Relaxed structures from a DFT study of SF6 adsorbed on bare rutile TiO2(110)

They can include metastable forms and reference structures, such as a clean host or a free molecule. Learned potentials proposed many of the starting structures, and made any amorphous part.

A slab (F6H12O78STi36), relaxed in r2SCAN+rVV10 with the first 54 atoms held:
133
Lattice="10.9719 0 0 3.3121 10.4601 0 0 0 31" pbc="T T F"
H 0.693 0.504 5
H 3.074 2.247 5
H 5.455 3.991 5
H 7.835 5.734 5
H 10.216 7.477 5
H 12.597 9.221 5
H 6.201 1.511 5.433
O 2.484 1.582 5.391
O 4.865 3.325 5.391
H 8.581 3.255 5.433
H 10.962 4.998 5.433
O 7.245 5.068 5.391
H 2.371 6.741 5.433
O 9.626 6.812 5.391
H 4.751 8.485 5.433
O 12.007 8.555 5.391
H 7.132 10.228 5.433
O 3.415 10.299 5.391
O 6.676 0.872 6.001
O 9.057 2.615 6.001
O 11.438 4.358 6.001
O 2.846 6.102 6.001
O 5.227 7.845 6.001
O 7.608 9.588 6.001
Ti 0 0 7.27
Ti 5.486 0 7.27
O 9.032 0.152 7.27
O 4.321 1.591 7.27
Ti 2.381 1.743 7.27
Ti 7.867 1.743 7.27
O 11.413 1.895 7.27
O 6.701 3.335 7.27
Ti 4.761 3.487 7.27
Ti 10.247 3.487 7.27
O 2.821 3.639 7.27
O 9.082 5.078 7.27
Ti 1.656 5.23 7.27
Ti 7.142 5.23 7.27
O 5.202 5.382 7.27
O 11.463 6.821 7.27
Ti 4.037 6.973 7.27
Ti 9.523 6.973 7.27
O 7.583 7.125 7.27
O 2.871 8.565 7.27
Ti 6.417 8.717 7.27
Ti 11.903 8.717 7.27
O 9.963 8.869 7.27
O 5.252 10.308 7.27
O 6.676 0.872 8.538
O 9.057 2.615 8.538
O 11.438 4.358 8.538
O 2.846 6.102 8.538
O 5.227 7.845 8.538
O 7.608 9.588 8.538
O 2.4 1.73 9.307
O 4.782 3.474 9.308
O 7.162 5.217 9.307
O 9.544 6.962 9.307
O 11.926 8.706 9.31
O 3.33 10.445 9.31
Ti 1.227 0.832 10.468
Ti 3.608 2.577 10.467
Ti 5.991 4.321 10.468
Ti 8.373 6.066 10.466
Ti 10.755 7.81 10.47
Ti 13.132 9.551 10.478
O 8.643 0.693 10.559
O 4.738 1.029 10.561
O 11.024 2.436 10.553
O 7.12 2.773 10.561
O 2.432 4.178 10.551
O 9.501 4.517 10.561
O 4.814 5.922 10.551
O 11.882 6.259 10.564
O 7.196 7.666 10.551
O 3.29 8.003 10.57
O 9.574 9.409 10.553
O 5.671 9.746 10.563
Ti 6.706 0.84 10.686
Ti 9.088 2.583 10.686
Ti 11.468 4.326 10.687
Ti 2.877 6.068 10.686
Ti 5.26 7.811 10.686
Ti 7.638 9.556 10.687
O 2.397 1.737 11.845
O 4.776 3.479 11.846
O 7.157 5.223 11.846
O 9.535 6.965 11.844
O 11.911 8.705 11.848
O 3.333 10.458 11.846
O 6.686 0.861 12.528
O 9.074 2.609 12.528
O 11.458 4.34 12.531
O 2.869 6.072 12.528
O 5.257 7.821 12.528
O 7.627 9.571 12.531
Ti 2.396 1.73 13.64
Ti 4.776 3.474 13.641
Ti 7.16 5.22 13.64
Ti 9.541 6.962 13.639
Ti 11.923 8.707 13.65
Ti 3.326 10.446 13.646
O 9.074 0.106 13.914
O 2.866 8.584 13.905
O 4.31 1.619 13.964
Ti 7.88 1.735 14.007
O 11.463 1.844 13.965
O 6.689 3.362 13.964
Ti 10.265 3.473 14.016
O 2.87 3.586 13.972
O 9.068 5.104 13.964
Ti 1.672 5.218 14.016
O 5.249 5.328 13.971
O 11.447 6.844 13.954
Ti 4.057 6.957 14.007
O 7.628 7.07 13.972
Ti 6.434 8.705 14.016
O 10.006 8.812 13.962
O 5.244 10.337 13.956
Ti 8.815 10.446 14.016
O 6.703 0.851 15.077
O 9.077 2.591 15.078
O 11.453 4.347 15.081
O 2.857 6.103 15.077
O 5.232 7.842 15.078
O 7.624 9.577 15.081
F 12.163 8.867 16.231
F 13.996 10.202 16.284
F 8.826 0.327 17.348
F 3.002 8.265 17.369
S 13.057 9.527 17.389
F 12.129 8.861 18.457
F 13.933 10.174 18.51

A slab (F6H12O78STi36), relaxed in r2SCAN+rVV10 with the first 54 atoms held:
133
Lattice="10.9719 0 0 3.3121 10.4601 0 0 0 31" pbc="T T F"
H 0.693 0.504 5
H 3.074 2.247 5
H 5.455 3.991 5
H 7.835 5.734 5
H 10.216 7.477 5
H 12.597 9.221 5
H 6.201 1.511 5.433
O 2.484 1.582 5.391
O 4.865 3.325 5.391
H 8.581 3.255 5.433
H 10.962 4.998 5.433
O 7.245 5.068 5.391
H 2.371 6.741 5.433
O 9.626 6.812 5.391
H 4.751 8.485 5.433
O 12.007 8.555 5.391
H 7.132 10.228 5.433
O 3.415 10.299 5.391
O 6.676 0.872 6.001
O 9.057 2.615 6.001
O 11.438 4.358 6.001
O 2.846 6.102 6.001
O 5.227 7.845 6.001
O 7.608 9.588 6.001
Ti 0 0 7.27
Ti 5.486 0 7.27
O 9.032 0.152 7.27
O 4.321 1.591 7.27
Ti 2.381 1.743 7.27
Ti 7.867 1.743 7.27
O 11.413 1.895 7.27
O 6.701 3.335 7.27
Ti 4.761 3.487 7.27
Ti 10.247 3.487 7.27
O 2.821 3.639 7.27
O 9.082 5.078 7.27
Ti 1.656 5.23 7.27
Ti 7.142 5.23 7.27
O 5.202 5.382 7.27
O 11.463 6.821 7.27
Ti 4.037 6.973 7.27
Ti 9.523 6.973 7.27
O 7.583 7.125 7.27
O 2.871 8.565 7.27
Ti 6.417 8.717 7.27
Ti 11.903 8.717 7.27
O 9.963 8.869 7.27
O 5.252 10.308 7.27
O 6.676 0.872 8.538
O 9.057 2.615 8.538
O 11.438 4.358 8.538
O 2.846 6.102 8.538
O 5.227 7.845 8.538
O 7.608 9.588 8.538
O 2.399 1.729 9.31
O 4.781 3.474 9.307
O 7.163 5.218 9.307
O 9.543 6.961 9.307
O 11.924 8.705 9.307
O 3.335 10.45 9.309
Ti 1.23 0.835 10.478
Ti 3.608 2.576 10.47
Ti 5.989 4.32 10.466
Ti 8.372 6.065 10.468
Ti 10.754 7.81 10.466
Ti 13.136 9.554 10.469
O 8.643 0.693 10.553
O 4.74 1.029 10.564
O 11.024 2.436 10.559
O 7.119 2.773 10.561
O 2.433 4.18 10.553
O 9.501 4.517 10.561
O 4.813 5.922 10.55
O 11.883 6.261 10.561
O 7.195 7.665 10.551
O 3.291 8.003 10.563
O 9.577 9.41 10.551
O 5.671 9.746 10.57
Ti 6.708 0.839 10.687
Ti 9.087 2.583 10.686
Ti 11.469 4.327 10.686
Ti 2.878 6.069 10.687
Ti 5.259 7.811 10.686
Ti 7.641 9.555 10.686
O 2.402 1.742 11.847
O 4.778 3.481 11.844
O 7.157 5.223 11.846
O 9.538 6.967 11.846
O 11.917 8.709 11.845
O 3.32 10.449 11.846
O 6.697 0.854 12.531
O 9.067 2.604 12.528
O 11.455 4.353 12.528
O 2.867 6.085 12.531
O 5.25 7.816 12.528
O 7.639 9.565 12.528
Ti 2.395 1.73 13.648
Ti 4.777 3.475 13.639
Ti 7.158 5.218 13.64
Ti 9.542 6.964 13.64
Ti 11.922 8.707 13.639
Ti 3.333 10.451 13.647
O 11.455 1.85 13.912
O 5.246 10.328 13.904
O 9.076 0.097 13.964
O 4.314 1.622 13.954
Ti 7.885 1.731 14.016
O 6.692 3.364 13.964
Ti 10.263 3.479 14.006
O 2.873 3.59 13.963
O 9.07 5.107 13.963
Ti 1.675 5.218 14.016
O 5.252 5.33 13.972
O 11.45 6.848 13.964
Ti 4.054 6.963 14.016
O 7.631 7.072 13.972
O 2.857 8.589 13.955
Ti 6.439 8.701 14.007
O 10.01 8.815 13.972
Ti 8.816 10.45 14.016
O 6.693 0.861 15.081
O 9.085 2.596 15.077
O 11.459 4.335 15.077
O 2.863 6.091 15.081
O 5.239 7.848 15.077
O 7.614 9.587 15.077
F 2.143 1.536 16.242
F 0.313 0.195 16.261
F 11.28 2.137 17.34
S 1.229 0.878 17.384
F 5.463 10.08 17.365
F 0.331 0.232 18.488
F 2.132 1.551 18.468

A slab (F6H12O78STi36), relaxed in r2SCAN+rVV10 with the first 54 atoms held:
133
Lattice="10.9719 0 0 3.3121 10.4601 0 0 0 31" pbc="T T F"
H 0.693 0.504 5
H 3.074 2.247 5
H 5.455 3.991 5
H 7.835 5.734 5
H 10.216 7.477 5
H 12.597 9.221 5
H 6.201 1.511 5.433
O 2.484 1.582 5.391
O 4.865 3.325 5.391
H 8.581 3.255 5.433
H 10.962 4.998 5.433
O 7.245 5.068 5.391
H 2.371 6.741 5.433
O 9.626 6.812 5.391
H 4.751 8.485 5.433
O 12.007 8.555 5.391
H 7.132 10.228 5.433
O 3.415 10.299 5.391
O 6.676 0.872 6.001
O 9.057 2.615 6.001
O 11.438 4.358 6.001
O 2.846 6.102 6.001
O 5.227 7.845 6.001
O 7.608 9.588 6.001
Ti 0 0 7.27
Ti 5.486 0 7.27
O 9.032 0.152 7.27
O 4.321 1.591 7.27
Ti 2.381 1.743 7.27
Ti 7.867 1.743 7.27
O 11.413 1.895 7.27
O 6.701 3.335 7.27
Ti 4.761 3.487 7.27
Ti 10.247 3.487 7.27
O 2.821 3.639 7.27
O 9.082 5.078 7.27
Ti 1.656 5.23 7.27
Ti 7.142 5.23 7.27
O 5.202 5.382 7.27
O 11.463 6.821 7.27
Ti 4.037 6.973 7.27
Ti 9.523 6.973 7.27
O 7.583 7.125 7.27
O 2.871 8.565 7.27
Ti 6.417 8.717 7.27
Ti 11.903 8.717 7.27
O 9.963 8.869 7.27
O 5.252 10.308 7.27
O 6.676 0.872 8.538
O 9.057 2.615 8.538
O 11.438 4.358 8.538
O 2.846 6.102 8.538
O 5.227 7.845 8.538
O 7.608 9.588 8.538
O 2.4 1.731 9.307
O 4.782 3.476 9.307
O 7.164 5.22 9.31
O 9.54 6.96 9.309
O 11.922 8.705 9.307
O 3.332 10.449 9.308
Ti 1.228 0.836 10.468
Ti 3.611 2.581 10.466
Ti 5.993 4.325 10.47
Ti 8.37 6.066 10.478
Ti 10.748 7.807 10.468
Ti 13.13 9.552 10.466
O 8.642 0.692 10.551
O 4.74 1.031 10.561
O 11.024 2.436 10.552
O 7.12 2.773 10.563
O 2.434 4.18 10.552
O 9.5 4.517 10.569
O 4.813 5.923 10.554
O 11.881 6.26 10.563
O 7.193 7.667 10.56
O 3.288 8.003 10.561
O 9.574 9.41 10.554
O 5.67 9.747 10.561
Ti 6.706 0.84 10.688
Ti 9.088 2.582 10.685
Ti 11.469 4.326 10.687
Ti 2.876 6.07 10.688
Ti 5.256 7.814 10.686
Ti 7.638 9.559 10.687
O 2.395 1.737 11.846
O 4.774 3.478 11.844
O 7.15 5.218 11.848
O 9.544 6.971 11.845
O 11.919 8.711 11.845
O 3.326 10.453 11.846
O 6.696 0.855 12.532
O 9.079 2.587 12.528
O 11.467 4.335 12.528
O 2.865 6.086 12.532
O 5.235 7.835 12.528
O 7.623 9.584 12.528
Ti 2.398 1.734 13.641
Ti 4.779 3.476 13.639
Ti 9.536 6.96 13.645
Ti 11.918 8.704 13.639
Ti 3.326 10.448 13.641
Ti 7.16 5.222 13.651
O 9.076 5.099 13.907
O 7.625 7.081 13.912
O 9.08 0.1 13.972
O 4.306 1.618 13.965
Ti 7.882 1.732 14.015
O 11.459 1.842 13.971
O 6.684 3.358 13.955
Ti 10.266 3.471 14.007
O 2.866 3.584 13.972
Ti 1.672 5.219 14.018
O 5.243 5.327 13.96
O 11.453 6.852 13.958
Ti 4.053 6.961 14.016
O 2.86 8.594 13.965
Ti 6.43 8.71 14.007
O 10.012 8.819 13.963
O 5.239 10.336 13.965
Ti 8.815 10.447 14.018
O 6.692 0.861 15.081
O 9.067 2.617 15.077
O 11.442 4.356 15.078
O 2.861 6.091 15.081
O 5.254 7.824 15.077
O 7.628 9.564 15.078
F 7.365 5.378 16.212
F 9.195 6.715 16.301
F 9.177 4.752 17.337
S 8.258 6.012 17.387
F 7.336 7.27 17.377
F 7.329 5.316 18.437
F 9.131 6.631 18.527
